Relaxed point defects in LiGe3SbTe5 (R3m)

Each is one defect in a periodic cell, named by the atoms that it adds and removes. Nearby atoms may have rearranged, and its site needn't be the most stable one. Unless it was free, the lattice is the bulk crystal's, which may come from another functional.

Te in place of one Ge atom (Ge20Li7Sb7Te36, charge -2), relaxed in r2SCAN+rVV10:
70
Lattice="-8.4429 -7.3117 0 2.1107 -10.9676 0 0 -2.4372 17.7205" pbc="T T T"
Li -2.455 -11.521 0.004
Li -4.248 -14.759 0.082
Li -3.889 -7.683 0.052
Li -2.076 -3.72 0.064
Li 0.045 -7.523 0.201
Li -6.309 -17.529 0.898
Te -0.637 -10.153 1.304
Te -5.699 -6.394 1.487
Te -6.253 -13.391 1.945
Te -1.916 -6.084 1.926
Te 0.045 -2.402 1.851
Te -2.124 -13.572 1.965
Te -4.288 -9.889 1.961
Te -6.469 -15.9 3.231
Ge -0.046 -12.143 3.228
Ge -1.979 -8.695 3.232
Ge -6.256 -8.456 3.301
Ge -4.189 -5.039 3.339
Ge 0.041 -4.797 3.445
Ge -4.179 -12.251 3.541
Te -6.349 -18.212 5.409
Te -4.165 -14.607 5.44
Te -6.303 -10.947 5.445
Te -2.072 -10.934 5.426
Te -4.194 -7.321 5.419
Te -2.105 -3.609 5.396
Te -0.068 -7.206 5.505
Ge -4.205 -17.074 6.881
Ge -6.358 -13.406 6.918
Ge -2.147 -13.414 6.907
Ge -4.209 -9.742 6.899
Ge 0.002 -9.69 6.933
Ge -2.115 -6.04 6.938
Ge -0.048 -2.41 6.878
Te -6.33 -15.8 8.934
Te -2.125 -15.784 8.939
Te -4.213 -12.146 8.927
Te 0 -12.13 8.922
Te -6.322 -8.493 8.936
Te -2.125 -8.457 8.941
Te -0.014 -4.8 8.92
Ge -6.369 -18.281 10.439
Ge -6.36 -10.947 10.402
Ge -2.146 -10.944 10.427
Ge -4.253 -7.269 10.447
Ge -0.028 -7.274 10.425
Ge -4.26 -14.603 10.456
Ge -2.177 -3.636 10.46
Te -0.027 -9.71 12.347
Te -4.228 -17.012 12.38
Te -6.33 -13.365 12.394
Te -2.105 -13.33 12.368
Te -4.213 -9.68 12.388
Te -2.091 -6.012 12.381
Te 0.041 -2.394 12.377
Sb -0.002 -12.232 14.145
Sb -6.389 -15.874 14.159
Sb -2.074 -15.845 14.217
Sb -4.299 -12.158 14.205
Sb -6.354 -8.499 14.199
Sb -2.13 -8.528 14.203
Sb -0.007 -4.88 14.292
Te -4.347 -14.584 16.049
Te -2.049 -10.875 16.016
Te -6.338 -18.209 16.126
Te -0.009 -14.605 16.068
Te -6.344 -10.88 16.091
Te -4.201 -7.199 16.081
Te 0.005 -7.245 16.135
Li -6.348 -13.277 17.658

Te in place of one Ge atom (Ge20Li7Sb7Te36, charge -4), loosely relaxed in r2SCAN+rVV10:
70
Lattice="-8.4429 -7.3117 0 2.1107 -10.9676 0 0 -2.4372 17.7205" pbc="T T T"
Li -4.028 -7.436 0.055
Li -2.088 -3.609 0.133
Li -6.2 -10.611 0.19
Li -4.318 -14.766 0.416
Li -3.208 -11.62 0.51
Li 1.964 -10.462 0.531
Li 0.415 -7.7 0.623
Te -0.924 -10.283 0.87
Te -6.237 -12.954 1.662
Te -5.877 -6.325 1.712
Te 0.02 -2.273 1.821
Te -2.142 -13.65 1.929
Te -1.859 -6.072 1.856
Te -4.256 -9.652 2.068
Te 1.472 -8.935 2.939
Ge 0.276 -11.421 3.087
Ge -1.306 -8.602 3.087
Ge 0.142 -4.722 3.295
Ge -4.207 -12.132 3.406
Ge -6.314 -8.478 3.396
Ge -4.15 -5.01 3.357
Te -4.193 -14.677 5.366
Te -6.277 -10.972 5.445
Te -2.045 -10.936 5.387
Te -4.146 -7.323 5.442
Te -2.061 -3.608 5.406
Te -6.271 -18.327 5.609
Te -0.005 -7.188 5.565
Ge -2.113 -13.403 6.82
Ge -4.114 -17.051 6.926
Ge -6.27 -13.407 6.914
Ge -4.132 -9.722 6.874
Ge 0.009 -9.688 6.953
Ge -2.07 -5.956 6.957
Ge 0.014 -2.422 6.97
Te -6.315 -15.843 8.938
Te -4.208 -12.19 8.937
Te -0.003 -12.187 8.947
Te -2.12 -8.529 8.941
Te -2.116 -15.819 8.962
Te -6.321 -8.559 8.956
Te 0.01 -4.89 8.967
Ge -6.315 -10.959 10.44
Ge -2.135 -10.941 10.433
Ge -4.249 -7.288 10.445
Ge -6.361 -18.297 10.461
Ge -4.257 -14.599 10.46
Ge 0.012 -7.286 10.454
Ge -2.138 -3.664 10.475
Te -4.239 -17.053 12.377
Te -6.339 -13.441 12.357
Te -2.103 -13.386 12.39
Te -0.043 -9.765 12.387
Te -4.23 -9.704 12.383
Te -2.094 -6.069 12.354
Te 0.03 -2.435 12.398
Sb -6.404 -15.841 14.147
Sb -2.089 -15.837 14.193
Sb 0.025 -12.206 14.164
Sb -4.28 -12.126 14.206
Sb -6.335 -8.505 14.21
Sb -2.154 -8.502 14.298
Sb -0.051 -4.93 14.274
Te -4.285 -14.599 15.944
Te 0.017 -14.711 16.002
Te -2.178 -10.881 15.984
Te -6.329 -18.228 16.134
Te -6.371 -10.917 16.093
Te -4.228 -7.256 16.129
Te -0.042 -7.288 16.119

Te in place of one Ge atom (Ge20Li7Sb7Te36, charge +1, atomic moments summing to 0.6 μB), relaxed in r2SCAN+rVV10:
70
Lattice="-8.4429 -7.3117 0 2.1107 -10.9676 0 0 -2.4372 17.7205" pbc="T T T"
Li -4.209 -14.587 0.014
Li -6.355 -10.968 0.02
Li -2.109 -10.956 0.014
Li 2.109 -10.961 0.02
Li -4.218 -7.293 0.015
Li 0.023 -7.324 0.018
Li -2.106 -3.634 0.009
Te -4.315 -9.826 1.795
Te -6.341 -13.461 1.888
Te -2.107 -13.439 1.899
Te 0.003 -9.788 1.883
Te -6.329 -6.114 1.911
Te -2.113 -6.113 1.884
Te -0.012 -2.467 1.9
Ge -6.321 -8.55 3.338
Ge -6.379 -15.857 3.399
Ge -4.232 -12.173 3.351
Ge 0.005 -12.204 3.404
Ge -2.109 -8.552 3.386
Ge -4.189 -4.889 3.374
Ge 0.005 -4.899 3.39
Te -0.244 -7.457 5.223
Te -6.35 -18.293 5.412
Te -4.128 -14.683 5.373
Te -2.139 -10.999 5.399
Te -6.33 -10.895 5.372
Te -4.26 -7.335 5.402
Te -2.116 -3.675 5.409
Ge -4.26 -17.127 6.923
Te -6.282 -13.417 6.941
Ge -2.088 -13.414 6.92
Ge -0.059 -9.78 6.861
Ge -4.197 -9.75 6.924
Ge -2.168 -6.14 6.87
Ge -0.058 -2.43 6.915
Te -6.309 -15.828 8.944
Te -2.106 -15.821 8.931
Te 0.019 -12.178 8.939
Te -6.321 -8.513 8.928
Te -2.098 -8.505 8.933
Te 0.004 -4.848 8.933
Te -4.106 -12.111 9.003
Ge -4.253 -7.302 10.443
Ge -6.351 -18.358 10.466
Ge -4.236 -14.61 10.464
Ge -6.351 -10.974 10.455
Ge -2.106 -10.917 10.503
Ge -0.033 -7.302 10.452
Ge -2.194 -3.641 10.469
Te -4.18 -17.011 12.399
Te -6.288 -13.352 12.402
Te -2.061 -13.362 12.405
Te -4.172 -9.706 12.408
Te 0.05 -9.696 12.414
Te -2.066 -6.052 12.397
Te 0.054 -2.388 12.384
Sb -6.333 -15.84 14.214
Sb -2.131 -15.832 14.231
Sb -4.241 -12.169 14.232
Sb 0 -12.169 14.229
Sb -6.339 -8.525 14.229
Sb -2.119 -8.522 14.221
Sb -0.014 -4.884 14.231
Te -6.29 -18.209 16.118
Te -4.179 -14.553 16.113
Te 0.03 -14.546 16.115
Te -6.294 -10.887 16.117
Te -2.059 -10.894 16.117
Te -4.191 -7.247 16.118
Te 0.032 -7.233 16.12

Te in place of one Ge atom (Ge20Li7Sb7Te36, charge -1, atomic moments summing to 0.6 μB), loosely relaxed in r2SCAN+rVV10:
70
Lattice="-8.4429 -7.3117 0 2.1107 -10.9676 0 0 -2.4372 17.7205" pbc="T T T"
Li -4.238 -14.714 0.037
Li -4.039 -7.536 0.019
Li 0.014 -7.458 0.122
Li -2.1 -3.704 0.051
Li -6.4 -17.56 0.796
Te -0.636 -10.088 1.389
Te -5.87 -6.303 1.679
Te -6.26 -13.393 1.92
Te -4.313 -9.848 1.936
Te -1.972 -6.084 1.913
Te 0.038 -2.4 1.852
Te -2.121 -13.548 1.958
Ge -0.062 -12.129 3.24
Te -6.382 -15.878 3.307
Ge -2.08 -8.645 3.268
Ge -6.3 -8.534 3.371
Ge -4.16 -4.974 3.404
Ge 0.008 -4.791 3.437
Ge -4.183 -12.23 3.512
Te -6.317 -18.237 5.416
Te -6.294 -10.962 5.437
Te -2.072 -10.946 5.417
Te -4.2 -7.324 5.422
Te -0.034 -7.267 5.419
Te -2.076 -3.628 5.404
Te -4.101 -14.585 5.471
Ge -4.196 -17.071 6.904
Ge -6.329 -13.436 6.891
Ge -2.11 -13.393 6.931
Ge -4.203 -9.751 6.911
Ge 0.01 -9.733 6.919
Ge -2.117 -6.076 6.896
Ge -0.022 -2.448 6.906
Te -6.317 -15.808 8.924
Te -2.092 -15.805 8.925
Te -4.199 -12.161 8.914
Te 0.03 -12.145 8.92
Te -6.31 -8.498 8.927
Te -2.096 -8.485 8.92
Te 0.02 -4.823 8.904
Ge -6.356 -18.284 10.446
Ge -4.247 -14.622 10.444
Ge -6.357 -10.963 10.404
Ge -2.137 -10.96 10.424
Ge -4.249 -7.288 10.441
Ge -0.02 -7.295 10.422
Ge -2.154 -3.652 10.465
Te -4.203 -17.02 12.371
Te -6.315 -13.372 12.386
Te -2.091 -13.354 12.368
Te -4.197 -9.701 12.389
Te -0.015 -9.714 12.35
Te -2.077 -6.034 12.381
Te 0.042 -2.395 12.381
Sb -6.395 -15.871 14.153
Sb -2.08 -15.842 14.218
Sb -4.307 -12.156 14.216
Sb -0.015 -12.228 14.158
Sb -2.144 -8.563 14.215
Sb -6.347 -8.511 14.192
Sb -0.021 -4.888 14.25
Te -4.319 -14.595 16.05
Te -6.326 -18.221 16.119
Te 0.01 -14.595 16.074
Te -6.332 -10.872 16.09
Te -2.079 -10.89 16.056
Te 0.02 -7.254 16.128
Te -4.194 -7.227 16.097
Li -6.382 -13.27 17.649
Li -2.408 -13.872 17.701

Te in place of one Ge atom (Ge20Li7Sb7Te36, charge -3, atomic moments summing to 0.6 μB), loosely relaxed in r2SCAN+rVV10:
70
Lattice="-8.4429 -7.3117 0 2.1107 -10.9676 0 0 -2.4372 17.7205" pbc="T T T"
Li -6.26 -10.702 0.103
Li -4.101 -7.358 0.062
Li -2.072 -3.58 0.131
Li -4.268 -14.717 0.298
Li -3.252 -11.625 0.525
Li 1.91 -10.522 0.457
Li 0.354 -7.698 0.589
Te -0.947 -10.314 0.866
Te -6.212 -12.959 1.71
Te -6.03 -6.258 1.819
Te -1.909 -6.076 1.848
Te -2.142 -13.645 1.941
Te 0.062 -2.257 1.867
Te -4.237 -9.613 2.07
Te 1.449 -8.948 2.964
Ge -1.487 -8.625 3.022
Ge 0.261 -11.434 3.093
Ge 0.152 -4.73 3.324
Ge -4.186 -12.14 3.435
Ge -4.167 -4.98 3.393
Ge -6.307 -8.458 3.486
Te -4.19 -14.666 5.365
Te -6.269 -10.984 5.445
Te -2.03 -10.93 5.388
Te -4.135 -7.329 5.441
Te -2.055 -3.608 5.402
Te 0.017 -7.204 5.521
Te -6.254 -18.339 5.614
Ge -2.118 -13.412 6.824
Ge -4.102 -17.057 6.929
Ge -6.278 -13.421 6.916
Ge -4.118 -9.723 6.877
Ge 0.018 -9.704 6.946
Ge -2.05 -5.958 6.929
Ge 0.019 -2.432 6.974
Te -6.3 -15.842 8.937
Te -2.088 -15.825 8.949
Te -4.194 -12.193 8.932
Te 0.017 -12.185 8.938
Te -2.108 -8.53 8.936
Te -6.308 -8.554 8.952
Te 0.021 -4.892 8.966
Ge -6.306 -10.963 10.436
Ge -2.121 -10.947 10.425
Ge -4.238 -7.297 10.448
Ge -6.349 -18.295 10.458
Ge -4.241 -14.6 10.456
Ge 0.024 -7.289 10.457
Ge -2.126 -3.665 10.479
Te -4.219 -17.049 12.379
Te -6.32 -13.443 12.355
Te -2.091 -13.382 12.39
Te -0.038 -9.759 12.39
Te -4.22 -9.705 12.39
Te -2.078 -6.069 12.355
Te 0.044 -2.428 12.401
Sb -6.401 -15.845 14.146
Sb -2.083 -15.835 14.173
Sb 0.027 -12.197 14.17
Sb -4.274 -12.126 14.215
Sb -6.328 -8.506 14.216
Sb -2.15 -8.51 14.293
Sb -0.038 -4.923 14.262
Te -4.282 -14.604 15.943
Te 0.037 -14.703 16.001
Te -2.174 -10.873 15.996
Te -6.321 -18.227 16.148
Te -6.343 -10.912 16.1
Te -4.219 -7.254 16.137
Te -0.015 -7.29 16.134

Te in place of one Sb atom (Ge21Li7Sb6Te36, charge +1), loosely relaxed in r2SCAN+rVV10:
70
Lattice="-8.4429 -7.3117 0 2.1107 -10.9676 0 0 -2.4372 17.7205" pbc="T T T"
Li -4.216 -14.617 0.041
Li -6.322 -10.949 0.042
Li -4.22 -7.292 0.034
Li 0 -7.297 0.04
Li -2.076 -10.937 0.065
Li -2.135 -3.627 0.063
Li 0.005 -0.043 0.071
Te -6.313 -13.428 1.905
Te -2.097 -13.423 1.895
Te -4.203 -9.779 1.891
Te 0.031 -9.768 1.898
Te -6.308 -6.111 1.9
Te -2.083 -6.122 1.894
Te 0.016 -2.477 1.903
Ge -6.308 -15.838 3.398
Ge -4.21 -12.183 3.393
Ge 0.016 -12.183 3.39
Ge -6.313 -8.534 3.386
Ge -2.096 -8.532 3.389
Ge -4.199 -4.872 3.388
Ge 0.016 -4.892 3.401
Te -6.334 -18.301 5.409
Te -4.224 -14.644 5.408
Te -6.333 -10.989 5.414
Te -2.119 -10.985 5.411
Te -4.225 -7.334 5.401
Te -0.004 -7.336 5.415
Te -2.114 -3.674 5.41
Ge -4.238 -17.068 6.88
Ge -6.353 -13.424 6.89
Ge -2.126 -13.416 6.884
Ge -4.242 -9.763 6.889
Ge -0.014 -9.776 6.887
Ge -2.134 -6.108 6.882
Ge -0.02 -2.454 6.886
Te -2.119 -15.852 8.934
Te -6.337 -15.85 8.927
Te -4.22 -12.183 8.937
Te -0.012 -12.191 8.933
Te -6.338 -8.535 8.936
Te -2.114 -8.534 8.932
Te -0.002 -4.878 8.929
Ge -6.385 -18.292 10.434
Ge -4.265 -14.632 10.431
Ge -6.382 -10.968 10.421
Ge -2.158 -10.978 10.428
Ge -4.257 -7.318 10.42
Ge -0.038 -7.312 10.435
Ge -2.157 -3.669 10.445
Te -4.171 -17.06 12.382
Te -6.311 -13.367 12.391
Te -2.087 -13.385 12.413
Te -4.194 -9.729 12.436
Te -0.003 -9.744 12.39
Te -2.085 -6.08 12.423
Te 0.023 -2.426 12.423
Te -6.351 -15.849 14.125
Sb -2.115 -15.836 14.223
Sb -4.224 -12.174 14.237
Sb -0.013 -12.195 14.225
Sb -6.352 -8.553 14.234
Sb -2.143 -8.519 14.248
Sb -0.013 -4.878 14.227
Te -6.321 -18.216 16.114
Te -4.233 -14.598 16.097
Te 0.01 -14.574 16.119
Te -6.326 -10.91 16.128
Te -2.112 -10.939 16.125
Te -4.193 -7.264 16.13
Te 0.032 -7.272 16.127

Te in place of one Sb atom (Ge21Li7Sb6Te36, charge -1), loosely relaxed in r2SCAN+rVV10:
70
Lattice="-8.4429 -7.3117 0 2.1107 -10.9676 0 0 -2.4372 17.7205" pbc="T T T"
Li -4.213 -7.312 0.039
Li -2.098 -3.621 0.035
Li -1.81 -10.745 0.148
Li -8.409 -7.328 0.109
Li 0.023 -7.312 0.06
Te -2.095 -13.457 1.893
Te -6.326 -13.433 1.885
Te -4.215 -9.754 1.898
Te 0.043 -9.761 1.949
Te -6.351 -6.116 1.875
Te -2.102 -6.129 1.891
Te 0.004 -2.495 1.886
Ge -6.259 -15.799 3.426
Ge -4.177 -12.158 3.383
Ge 0.038 -12.216 3.409
Ge -6.298 -8.512 3.389
Ge -4.174 -4.85 3.412
Ge 0.033 -4.887 3.416
Ge -2.078 -8.489 3.464
Te -6.366 -18.321 5.401
Te -4.233 -14.658 5.414
Te -6.357 -10.997 5.401
Te -2.142 -11.01 5.395
Te -4.262 -7.352 5.403
Te -0.04 -7.347 5.41
Te -2.147 -3.701 5.385
Ge -4.275 -17.064 6.915
Ge -2.119 -13.432 6.91
Ge -4.23 -9.761 6.904
Ge -0.025 -9.775 6.884
Ge -2.131 -6.129 6.897
Ge -0.003 -2.45 6.898
Ge -6.289 -13.37 6.969
Te -6.39 -15.876 8.894
Te -2.156 -15.884 8.916
Te -4.327 -12.247 8.853
Te -0.026 -12.203 8.91
Te -6.382 -8.587 8.915
Te -2.17 -8.547 8.922
Te -0.067 -4.902 8.893
Ge -6.386 -18.284 10.446
Ge -4.32 -14.628 10.388
Ge -6.391 -11.041 10.385
Ge -4.284 -7.37 10.443
Ge -2.193 -3.672 10.428
Ge -2.081 -10.951 10.524
Ge -0.087 -7.291 10.481
Te -0.198 -9.835 12.18
Te -4.216 -17.043 12.441
Te -6.329 -13.436 12.377
Te -2.144 -13.424 12.405
Te -4.271 -9.789 12.394
Te -2.127 -6.051 12.366
Te 0.003 -2.431 12.367
Sb -0.021 -12.149 14.1
Sb -2.151 -8.538 14.123
Sb -6.363 -8.531 14.199
Sb -0.013 -4.892 14.189
Te -6.253 -15.802 14.271
Sb -2.145 -15.786 14.36
Sb -4.214 -12.245 14.351
Te -2.105 -10.843 16.041
Te -6.331 -18.188 16.095
Te 0.105 -14.586 16.076
Te -6.338 -10.95 16.137
Te -4.206 -7.287 16.118
Te 0.03 -7.295 16.064
Te -3.766 -14.346 16.476
Li -4.235 -16.984 17.683
Li -6.271 -13.46 17.688

Te in place of one Sb atom (Ge21Li7Sb6Te36, charge -3), loosely relaxed in r2SCAN+rVV10:
70
Lattice="-8.4429 -7.3117 0 2.1107 -10.9676 0 0 -2.4372 17.7205" pbc="T T T"
Li -4.242 -14.455 0.041
Li -4.279 -7.404 0.081
Li 0.031 -7.231 0.092
Li -8.327 -7.395 0.249
Te -2.063 -13.463 1.945
Te -6.311 -13.42 1.862
Te -6.302 -6.136 1.888
Te -2.122 -6.132 1.875
Te 0.024 -2.491 1.868
Te -4.19 -9.671 1.978
Te 0.066 -9.746 2.012
Ge -4.165 -12.136 3.434
Ge -6.332 -8.536 3.447
Ge -4.17 -4.859 3.449
Ge -0.003 -4.884 3.395
Ge -6.244 -15.805 3.451
Ge 0.09 -12.269 3.451
Ge -2.118 -8.484 3.474
Te -6.357 -18.302 5.397
Te -4.211 -14.646 5.399
Te -6.339 -11.001 5.383
Te -2.114 -11.001 5.373
Te -4.236 -7.35 5.425
Te 0.033 -7.325 5.401
Te -2.111 -3.709 5.381
Ge -4.281 -17.146 6.944
Ge -6.288 -13.429 6.945
Ge -2.093 -13.413 6.901
Ge -4.215 -9.794 6.907
Ge -0.004 -2.458 6.922
Ge -0.049 -9.726 6.964
Ge -2.099 -6.201 6.969
Te -0.042 -12.222 8.819
Te -6.366 -8.579 8.836
Te -2.092 -8.562 8.842
Te -4.244 -4.911 8.838
Te -6.384 -15.839 8.857
Te -4.254 -12.22 8.877
Te -0.041 -4.89 8.862
Ge -6.303 -18.309 10.348
Ge -4.288 -14.679 10.379
Ge -2.193 -3.7 10.372
Ge -6.341 -11.199 10.502
Ge -2.02 -11.014 10.536
Ge -4.372 -7.306 10.462
Ge -0.174 -7.308 10.511
Te -4.26 -17.192 12.048
Te -0.063 -2.439 12.242
Te -2.162 -13.435 12.282
Te -4.252 -9.811 12.31
Te -0.038 -9.688 12.293
Te -2.2 -5.988 12.292
Te -6.308 -13.447 12.362
Sb -0.072 -12.23 14.011
Sb -6.399 -8.638 14.012
Sb -2.068 -8.456 14.042
Sb -0.063 -4.963 14.104
Sb -4.205 -12.18 14.305
Sb -2.951 -15.882 14.59
Te -5.883 -15.913 14.987
Te -6.318 -10.987 16.016
Te -2.131 -10.682 15.995
Te -6.455 -18.366 16.086
Te 0.323 -14.378 16.116
Te -4.439 -7.228 16.096
Te -0.423 -7.125 16.149
Te -3.511 -14.031 16.781
Li -6.237 -14.151 17.152
Li -1.338 -12.817 17.569
Li -2.339 -5.827 17.623

Te in place of one Sb atom (Ge21Li7Sb6Te36, charge -5), loosely relaxed in r2SCAN+rVV10:
70
Lattice="-8.4429 -7.3117 0 2.1107 -10.9676 0 0 -2.4372 17.7205" pbc="T T T"
Li -0.113 -0.122 0.034
Li -4.284 -7.376 0.083
Li -2.263 -3.681 0.093
Li -1.99 -9.667 0.474
Te -6.277 -13.437 1.81
Te -2.079 -6.148 1.84
Te -6.29 -6.118 1.858
Te 0.055 -2.455 1.86
Te -2.01 -13.502 1.956
Te 0.145 -9.824 1.96
Te -4.235 -9.665 2.019
Ge -4.201 -4.946 3.405
Ge 0.023 -4.883 3.387
Ge -6.296 -15.851 3.476
Ge 0.063 -12.335 3.454
Ge -4.193 -12.248 3.467
Ge -6.378 -8.437 3.477
Ge -2.121 -8.557 3.567
Te -4.189 -14.617 5.35
Te -6.314 -10.998 5.344
Te -2.093 -10.996 5.344
Te -6.324 -18.279 5.381
Te -4.201 -7.345 5.408
Te 0.056 -7.317 5.356
Te -2.07 -3.714 5.365
Ge -6.293 -13.393 6.949
Ge -4.168 -9.794 6.913
Ge -0.034 -2.531 6.94
Ge -4.308 -17.177 6.997
Ge -2.139 -13.523 6.954
Ge -0.091 -9.729 6.961
Ge -2.122 -6.17 7.002
Te -6.348 -15.843 8.817
Te -4.199 -12.221 8.808
Te 0.012 -12.182 8.79
Te -2.096 -8.575 8.771
Te -6.334 -8.492 8.766
Te -4.174 -4.871 8.789
Te -0.006 -4.858 8.793
Ge -6.326 -18.323 10.322
Ge -4.313 -14.627 10.408
Ge -2.263 -3.65 10.42
Ge -6.362 -11.175 10.457
Ge -0.112 -7.303 10.513
Ge -2.026 -10.962 10.58
Ge -4.372 -7.477 10.556
Te -6.36 -13.377 12.036
Te -4.223 -17.203 12.144
Te -0.014 -2.416 12.241
Te -2.13 -13.411 12.251
Te -4.222 -9.809 12.263
Te 0.019 -9.664 12.305
Te -2.148 -5.981 12.258
Sb -2.109 -8.478 14.039
Sb -6.447 -8.582 14.103
Sb -0.046 -12.238 14.163
Sb -0.123 -4.942 14.181
Sb -2.775 -15.824 14.523
Sb -4.453 -12.803 14.638
Te -5.702 -15.43 14.861
Te 0.124 -14.651 15.937
Te -2.017 -10.696 15.947
Te -6.354 -18.582 16.104
Te -6.263 -11.065 16.133
Te -4.416 -7.236 16.092
Te -0.34 -7.147 16.125
Te -3.221 -14.098 16.981
Li -4.57 -16.626 17.235
Li -6.128 -13.906 17.315
Li 0.085 -9.738 17.655

Te in place of one Sb atom (Ge21Li7Sb6Te36, charge -7), loosely relaxed in r2SCAN+rVV10:
70
Lattice="-8.4429 -7.3117 0 2.1107 -10.9676 0 0 -2.4372 17.7205" pbc="T T T"
Li -4.227 -7.458 0.04
Li -0.082 -7.352 0.033
Li -1.539 -10.217 0.064
Li -2.214 -3.608 0.275
Te -6.276 -13.411 1.833
Te -2.034 -6.103 1.874
Te -6.246 -6.044 1.863
Te 0.086 -2.424 1.873
Te -1.956 -13.469 2.015
Te 0.132 -9.749 2.003
Te -4.125 -9.608 1.968
Ge -6.282 -8.438 3.445
Ge 0.033 -4.896 3.41
Ge -6.232 -15.83 3.51
Ge 0.088 -12.318 3.548
Ge -4.206 -12.196 3.508
Ge -4.207 -4.923 3.464
Ge -2.082 -8.531 3.56
Te -4.149 -14.562 5.327
Te -6.272 -10.943 5.32
Te -2.064 -10.948 5.332
Te -6.274 -18.23 5.365
Te -4.174 -7.314 5.396
Te 0.088 -7.271 5.352
Te -2.03 -3.647 5.372
Ge -0.053 -9.717 6.936
Ge -4.252 -17.153 7.007
Ge -2.084 -13.476 6.97
Ge -6.281 -13.339 6.981
Ge -4.201 -9.788 6.98
Ge -2.098 -6.183 7.022
Ge -0.014 -2.494 6.981
Te 0.045 -12.142 8.741
Te -2.08 -8.472 8.707
Te 0.061 -4.826 8.734
Te -6.329 -15.819 8.772
Te -4.182 -12.154 8.771
Te -6.297 -8.459 8.751
Te -4.133 -4.83 8.774
Ge -6.322 -18.212 10.421
Ge -4.289 -14.741 10.404
Ge -6.322 -11.154 10.434
Ge -0.151 -7.313 10.523
Ge -2.186 -3.563 10.45
Ge -1.991 -10.934 10.556
Ge -4.351 -7.405 10.572
Te -6.367 -13.388 12.013
Te -2.024 -13.272 12.043
Te -4.245 -17.106 12.052
Te 0.006 -9.631 12.225
Te -4.244 -9.743 12.296
Te -2.162 -5.967 12.254
Te 0.04 -2.394 12.271
Sb -0.058 -12.212 14.066
Sb -2.26 -8.43 14.151
Sb -0.101 -4.903 14.21
Sb -3.056 -15.642 14.549
Sb -6.415 -8.653 14.456
Sb -4.511 -13.158 14.57
Te -5.934 -15.608 14.955
Te -0.074 -14.657 15.818
Te -2.063 -10.806 15.901
Te -6.499 -18.656 16.243
Te -6.479 -10.947 16.233
Te -4.304 -7.556 16.241
Te -0.451 -7.068 16.215
Te -3.479 -14.246 17.115
Li -4.604 -16.83 17.285
Li -6.278 -14.036 17.273
Li -0.255 -2.704 17.7

Te in place of one Sb atom (Ge21Li7Sb6Te36, charge -6, atomic moments summing to 0.6 μB), loosely relaxed in r2SCAN+rVV10:
70
Lattice="-8.4429 -7.3117 0 2.1107 -10.9676 0 0 -2.4372 17.7205" pbc="T T T"
Li -4.299 -7.32 0.04
Li -2.284 -3.67 0.135
Li -2.005 -9.664 0.457
Te -6.276 -13.444 1.813
Te -2.057 -6.154 1.841
Te 0.149 -9.833 1.935
Te -6.279 -6.1 1.864
Te 0.063 -2.453 1.863
Te -1.986 -13.52 1.983
Te -4.232 -9.64 2.018
Ge -4.207 -4.953 3.429
Ge 0.023 -4.893 3.388
Ge -6.311 -15.855 3.482
Ge 0.068 -12.334 3.488
Ge -4.216 -12.23 3.494
Ge -6.378 -8.426 3.48
Ge -2.11 -8.546 3.582
Te -4.169 -14.612 5.332
Te -6.293 -10.992 5.325
Te -2.084 -10.992 5.328
Te 0.065 -7.311 5.339
Te -6.313 -18.267 5.372
Te -4.185 -7.347 5.397
Te -2.049 -3.694 5.358
Ge -4.179 -9.785 6.928
Ge -0.089 -9.714 6.941
Ge -4.303 -17.162 7.009
Ge -2.121 -13.521 6.952
Ge -6.281 -13.372 6.967
Ge -2.121 -6.178 7.023
Ge -0.034 -2.52 6.955
Te -2.083 -8.522 8.726
Te -6.334 -15.852 8.787
Te -4.189 -12.216 8.778
Te 0.045 -12.168 8.758
Te -6.306 -8.487 8.758
Te -4.15 -4.868 8.766
Te 0.044 -4.863 8.756
Ge -6.306 -18.275 10.374
Ge -4.307 -14.663 10.397
Ge -2.23 -3.6 10.41
Ge -6.342 -11.178 10.451
Ge -0.137 -7.305 10.53
Ge -1.979 -10.969 10.565
Ge -4.36 -7.442 10.569
Te -6.339 -13.408 12.03
Te -4.226 -17.158 12.127
Te -2.052 -13.336 12.099
Te -2.144 -5.97 12.244
Te 0.026 -2.43 12.24
Te -4.207 -9.786 12.277
Te 0.02 -9.664 12.264
Sb -0.032 -12.226 14.109
Sb -2.17 -8.439 14.098
Sb -6.397 -8.604 14.201
Sb -0.108 -4.921 14.196
Sb -2.934 -15.656 14.546
Sb -4.47 -13.006 14.642
Te -5.814 -15.532 14.945
Te 0.053 -14.663 15.874
Te -2.012 -10.753 15.892
Te -6.393 -18.626 16.137
Te -6.339 -11.008 16.132
Te -4.349 -7.392 16.105
Te -0.374 -7.116 16.172
Te -3.3 -14.151 17.083
Li -4.557 -16.702 17.266
Li -6.156 -13.903 17.34
Li 0.052 -9.74 17.653
Li -0.135 -2.635 17.714
